Relaxed surfaces of ScGa7N8 (Cm)

Miller indices refer to the conventional cell with roughly a = 10.6 Å, b = 6.5 Å, c = 7.7 Å, beta = 133.1°. A slab's termination, or an adsorbate's site, needn't be the most stable one. Unless it was free, the lattice is the bulk crystal's, which may come from another functional.

A (31-2) slab (28 Ga, 32 N and 4 Sc atoms), relaxed in r2SCAN with the first 28 atoms held:
64
Lattice="6.4499 0 0 -1.6243 9.8689 0 0 0 25.7471" pbc="T T F"
Ga 1.62 7.87 10.674
Ga 4.821 7.869 10.682
N -0.009 8.991 10.697
N 3.225 8.949 10.777
Ga 0.02 2.547 10.907
Ga 3.207 2.572 10.935
N 4.842 2.083 11.933
N 1.61 2.092 11.965
Ga 3.228 5.524 12.142
Sc -0.011 5.521 12.159
N 1.678 6.673 12.194
N 4.763 6.698 12.221
Ga 1.61 0.164 12.363
Ga 4.847 0.158 12.395
N 1.595 9.555 13.353
N 4.837 9.608 13.43
Ga 1.601 3.129 13.633
Ga 4.85 3.131 13.625
N 3.221 4.252 13.648
N 0.005 4.21 13.728
Ga 1.625 7.676 13.858
Ga 4.813 7.702 13.887
N -0.003 7.213 14.884
N 3.216 7.221 14.916
Ga 0.008 0.784 15.093
Sc 3.219 0.782 15.111
N 4.908 1.933 15.145
N 1.543 1.959 15.172
N 0.774 9.099 7.616
N 2.26 9.078 7.625
N 1.634 3.889 7.716
N 4.859 3.811 7.76
Ga 3.22 2.989 7.935
Ga 0.049 2.974 7.97
Ga 0.034 7.484 8.209
Ga 3.049 7.464 8.179
N 4.776 6.899 8.873
Ga 1.725 0.383 9.124
Sc 4.787 0.377 9.099
N 0.124 1.456 9.145
N 1.548 6.696 9.059
N 3.185 1.611 9.27
Ga 4.82 4.903 9.346
Ga 1.622 4.838 9.408
N -0.024 4.411 10.359
N 3.244 4.491 10.455
Ga 3.236 5.294 15.338
Ga -0.014 5.292 15.369
N 1.619 4.847 16.341
N 4.826 4.829 16.322
N 4.841 9.388 16.64
Ga -0.031 8.228 16.658
Ga 3.262 8.19 16.661
N 1.611 9.279 16.731
Ga 4.856 2.967 16.818
Ga 1.589 2.951 16.886
N 3.218 2.449 17.721
N 0.002 2.562 17.849
Ga 1.619 6.144 17.764
N -0.033 6.903 18.034
Ga 3.642 0.689 18.123
Ga 6.058 0.769 18.113
N 3.27 6.89 18.059
Sc 4.849 5.717 18.216

A (31-1) slab (28 Ga, 32 N and 4 Sc atoms), relaxed in r2SCAN with the first 28 atoms held:
64
Lattice="6.4499 0 0 1.6147 9.8642 0 0 0 25.6993" pbc="T T F"
Ga 1.635 0.575 10.619
Ga 4.822 0.589 10.654
N 3.225 1.725 10.677
N 6.457 1.7 10.655
Ga 1.623 5.109 10.883
Sc 4.834 5.126 10.888
N 6.523 4.649 11.937
N 3.158 4.662 11.972
Ga 1.61 8.058 12.075
Ga 4.847 8.089 12.084
N 3.219 9.156 12.083
N 6.461 9.203 12.164
Ga 3.216 2.764 12.344
Ga 6.465 2.756 12.342
N 4.836 2.283 13.358
N 1.62 2.373 13.355
Ga 3.207 5.715 13.607
Ga 6.47 5.7 13.572
N 4.842 6.826 13.608
N 1.61 6.851 13.63
Sc 1.604 0.387 13.841
Ga 4.843 0.371 13.836
N 4.908 9.775 14.89
N 7.993 9.788 14.925
Ga 4.83 3.319 15.028
Ga 1.617 3.35 15.036
N 6.44 4.418 15.035
N 3.232 4.465 15.117
N 2.434 1.868 7.561
N 0.966 1.758 7.657
N 6.472 6.429 7.739
Sc 1.757 9.854 7.713
N 3.254 6.396 7.77
Ga 4.872 5.491 7.889
Ga 1.629 5.541 7.978
Ga 3.162 0.24 8.228
N 6.45 9.5 8.869
N 4.884 3.893 8.974
N 3.239 9.307 8.984
Ga 3.176 2.948 9.061
Ga 6.58 2.878 9.067
N 1.635 4.104 9.237
Ga 6.457 7.557 9.331
Ga 3.252 7.463 9.41
N 1.601 7.033 10.39
N 4.89 7.121 10.383
Ga 1.611 7.876 15.313
Ga 4.841 7.868 15.298
N 3.23 7.366 16.326
N 6.447 7.53 16.308
N 1.608 2.039 16.521
Ga 6.43 0.95 16.572
Ga 3.232 0.982 16.573
N 4.829 2.071 16.57
Ga 3.237 5.405 16.885
Sc 6.457 5.556 16.895
Ga 3.229 8.691 17.749
N 1.676 4.907 17.811
N 4.793 4.942 17.84
Ga 6.443 8.773 17.762
N 1.63 9.567 18.048
N 4.817 9.594 18.048
Ga 1.227 3.165 18.107
Ga 5.231 3.197 18.127

A (010) slab (28 Ga, 32 N and 4 Sc atoms), relaxed in r2SCAN with the first 32 atoms held:
64
Lattice="7.64 0 0 -0.5237 7.6301 0 0 0 26.2427" pbc="T T F"
N 4.258 0.455 10.725
Ga 2.458 1.238 10.749
Ga 5.594 1.895 10.719
N 4.712 3.611 10.673
N 0.176 4.27 10.748
Ga 6.016 5.053 10.723
Ga 1.512 5.71 10.753
N 0.631 7.426 10.8
N 6.688 1.702 12.347
N 2.144 2.303 12.347
Ga 0.385 3.142 12.347
Sc 3.558 3.817 12.347
N 2.605 5.631 12.347
N 5.754 6.154 12.347
Ga 3.974 7.012 12.347
Ga -0.52 7.601 12.347
Ga 2.458 1.238 13.946
N 0.176 4.27 13.947
Ga 1.512 5.71 13.942
N 0.631 7.426 13.895
N 4.258 0.455 13.97
Ga 5.594 1.895 13.976
N 4.712 3.611 14.022
Ga 6.016 5.053 13.972
Sc -0.001 0.002 15.57
N 6.686 1.815 15.57
N 2.196 2.338 15.57
Ga 0.416 3.197 15.57
Ga 3.562 3.786 15.57
N 2.606 5.517 15.57
N 5.702 6.118 15.57
Ga 3.944 6.957 15.57
N 0.735 7.431 7.419
N 4.649 3.663 7.482
N 4.329 0.479 7.575
N 0.185 4.307 7.563
Ga 2.573 1.036 7.722
Ga 6.05 4.826 7.747
Ga 1.35 5.718 7.705
Ga 5.366 1.976 7.756
Sc 0.022 0.02 9.025
N 6.701 1.835 9.111
N 2.205 2.351 9.109
Ga 0.439 3.197 9.101
Ga 3.556 3.806 9.065
N 2.641 5.521 9.128
N 5.722 6.127 9.116
Ga 3.98 6.955 9.101
N 4.256 0.478 17.166
Ga 5.58 1.929 17.183
N 4.672 3.623 17.179
N 0.166 4.291 17.19
Ga 6.008 5.036 17.19
Ga 2.478 1.27 17.251
Ga 1.533 5.688 17.265
N 0.649 7.43 17.314
Ga 0.488 2.93 18.51
Ga 4.003 6.775 18.509
Ga 7.405 0.007 18.586
N 6.716 1.746 18.749
N 2.245 2.439 18.746
N 2.682 5.536 18.764
N 5.754 6.172 18.758
Sc 3.649 3.81 18.987

A (001) slab (14 Ga, 16 N and 2 Sc atoms), relaxed in RPBE with the first 20 atoms held:
32
Lattice="6.2464 0 0 -2.7986 5.5844 0 0 0 24.3873" pbc="T T F"
N 2.272 2.454 6.181
N -2.25 5.246 6.265
Ga 3.824 1.496 6.478
Ga -0.696 4.286 6.502
Ga 0.89 1.402 7.035
Ga 2.593 4.161 7.035
N -0.829 2.436 7.099
N 0.898 5.234 7.099
Ga 3.098 0.032 9.028
N 1.433 1.108 9.003
Ga 4.807 2.801 9.028
N 3.099 3.807 9.003
Sc 6.235 0.007 9.997
N 4.452 1.108 9.999
Ga 1.701 2.806 9.973
N -0.024 3.871 9.986
Ga 3.937 1.426 11.891
N 2.234 2.477 11.888
Ga -0.536 4.188 11.907
N -2.225 5.231 11.956
Ga 0.838 1.419 12.812
N -0.869 2.453 12.801
Ga 2.554 4.199 12.812
N 0.866 5.262 12.801
N 1.401 1.03 14.728
Ga -1.367 2.829 14.748
N 3.155 3.871 14.728
Ga 0.306 5.539 14.748
Ga 6.04 0.127 15.271
N 4.471 1.096 15.598
N 0.088 3.802 15.571
Sc 1.737 2.784 15.792

A (001) slab with H added as an adsorbate (14 Ga, 1 H, 16 N and 2 Sc atoms, net moment 0.8 μB), relaxed in RPBE with the first 20 atoms held:
33
Lattice="6.2464 0 0 -2.7986 5.5844 0 0 0 24.3873" pbc="T T F"
Sc 1.747 2.778 6.08
N 4.476 1.093 6.263
N 0.097 3.796 6.289
Ga 6.045 0.124 6.583
N 1.406 1.02 7.137
Ga -1.357 2.825 7.115
N 3.166 3.87 7.137
Ga 0.314 5.532 7.115
Ga 0.837 1.39 9.05
Ga 2.58 4.213 9.05
N -0.863 2.449 9.056
N 0.872 5.259 9.056
N -2.225 5.231 9.932
Ga 3.937 1.426 9.996
N 2.234 2.477 9.999
Ga -0.536 4.188 9.981
Sc 6.235 0.007 11.89
N 4.452 1.108 11.888
Ga 1.701 2.806 11.915
N -0.024 3.871 11.901
Ga 3.092 0.052 12.828
Ga 4.786 2.797 12.827
N 1.432 1.127 12.898
N 3.082 3.799 12.898
N -0.858 2.445 14.746
N 0.877 5.257 14.747
Ga 0.83 1.394 14.788
Ga 2.573 4.218 14.789
Ga -0.701 4.289 15.315
N -2.259 5.252 15.605
N 2.264 2.458 15.676
Ga 3.995 1.391 15.772
H 1.994 2.619 16.654

A (001) slab with H added as an adsorbate (14 Ga, 1 H, 16 N and 2 Sc atoms, net moment 0.8 μB), relaxed in RPBE with the first 20 atoms held:
33
Lattice="6.2464 0 0 -2.7986 5.5844 0 0 0 24.3873" pbc="T T F"
N 2.272 2.454 6.181
N -2.25 5.246 6.265
Ga 3.824 1.496 6.478
Ga -0.696 4.286 6.502
Ga 0.89 1.402 7.035
Ga 2.593 4.161 7.035
N -0.829 2.436 7.099
N 0.898 5.234 7.099
Ga 3.098 0.032 9.028
N 1.433 1.108 9.003
Ga 4.807 2.801 9.028
N 3.099 3.807 9.003
Sc 6.235 0.007 9.997
N 4.452 1.108 9.999
Ga 1.701 2.806 9.973
N -0.024 3.871 9.986
Ga 3.937 1.426 11.891
N 2.234 2.477 11.888
Ga -0.536 4.188 11.907
N -2.225 5.231 11.956
Ga 0.841 1.396 12.835
N -0.855 2.455 12.813
Ga 2.577 4.207 12.835
N 0.87 5.249 12.812
N 1.373 1.019 14.723
Ga -1.389 2.806 14.702
N 3.152 3.9 14.723
Ga 0.317 5.569 14.702
N 4.364 1.162 15.631
N 0.109 3.789 15.616
Ga 6.048 0.123 15.667
Sc 1.989 2.628 15.792
H -0.283 4.034 16.537

A (001) slab with H added as an adsorbate (14 Ga, 1 H, 16 N and 2 Sc atoms, net moment 1 μB), relaxed in RPBE with the first 20 atoms held:
33
Lattice="6.2464 0 0 -2.7986 5.5844 0 0 0 24.3873" pbc="T T F"
Sc 1.747 2.778 6.08
N 4.476 1.093 6.263
N 0.097 3.796 6.289
Ga 6.045 0.124 6.583
N 1.406 1.02 7.137
Ga -1.357 2.825 7.115
N 3.166 3.87 7.137
Ga 0.314 5.532 7.115
Ga 0.837 1.39 9.05
Ga 2.58 4.213 9.05
N -0.863 2.449 9.056
N 0.872 5.259 9.056
N -2.225 5.231 9.932
Ga 3.937 1.426 9.996
N 2.234 2.477 9.999
Ga -0.536 4.188 9.981
Sc 6.235 0.007 11.89
N 4.452 1.108 11.888
Ga 1.701 2.806 11.915
N -0.024 3.871 11.901
Ga 3.094 0.045 12.836
Ga 4.793 2.798 12.836
N 1.426 1.113 12.881
N 3.091 3.811 12.881
H 2.722 2.176 14.389
Ga 0.785 1.375 14.816
N -0.859 2.441 14.776
Ga 2.571 4.267 14.816
N 0.88 5.258 14.776
Ga -0.689 4.282 15.338
N 2.392 2.38 15.35
N -2.249 5.245 15.636
Ga 4.032 1.367 15.912

A (001) slab (14 Ga, 16 N and 2 Sc atoms), relaxed in RPBE with the first 20 atoms held:
32
Lattice="6.2464 0 0 -2.7986 5.5844 0 0 0 24.3873" pbc="T T F"
Sc 1.747 2.778 6.08
N 4.476 1.093 6.263
N 0.097 3.796 6.289
Ga 6.045 0.124 6.583
N 1.406 1.02 7.137
Ga -1.357 2.825 7.115
N 3.166 3.87 7.137
Ga 0.314 5.532 7.115
Ga 0.837 1.39 9.05
Ga 2.58 4.213 9.05
N -0.863 2.449 9.056
N 0.872 5.259 9.056
N -2.225 5.231 9.932
Ga 3.937 1.426 9.996
N 2.234 2.477 9.999
Ga -0.536 4.188 9.981
Sc 6.235 0.007 11.89
N 4.452 1.108 11.888
Ga 1.701 2.806 11.915
N -0.024 3.871 11.901
Ga 3.072 0.049 12.8
Ga 4.78 2.816 12.8
N 1.422 1.122 12.879
N 3.082 3.81 12.879
N -0.854 2.453 14.749
N 0.872 5.249 14.749
Ga 0.863 1.42 14.849
Ga 2.565 4.177 14.849
Ga -0.72 4.301 15.345
Ga 3.801 1.51 15.369
N -2.273 5.26 15.61
N 2.252 2.466 15.69
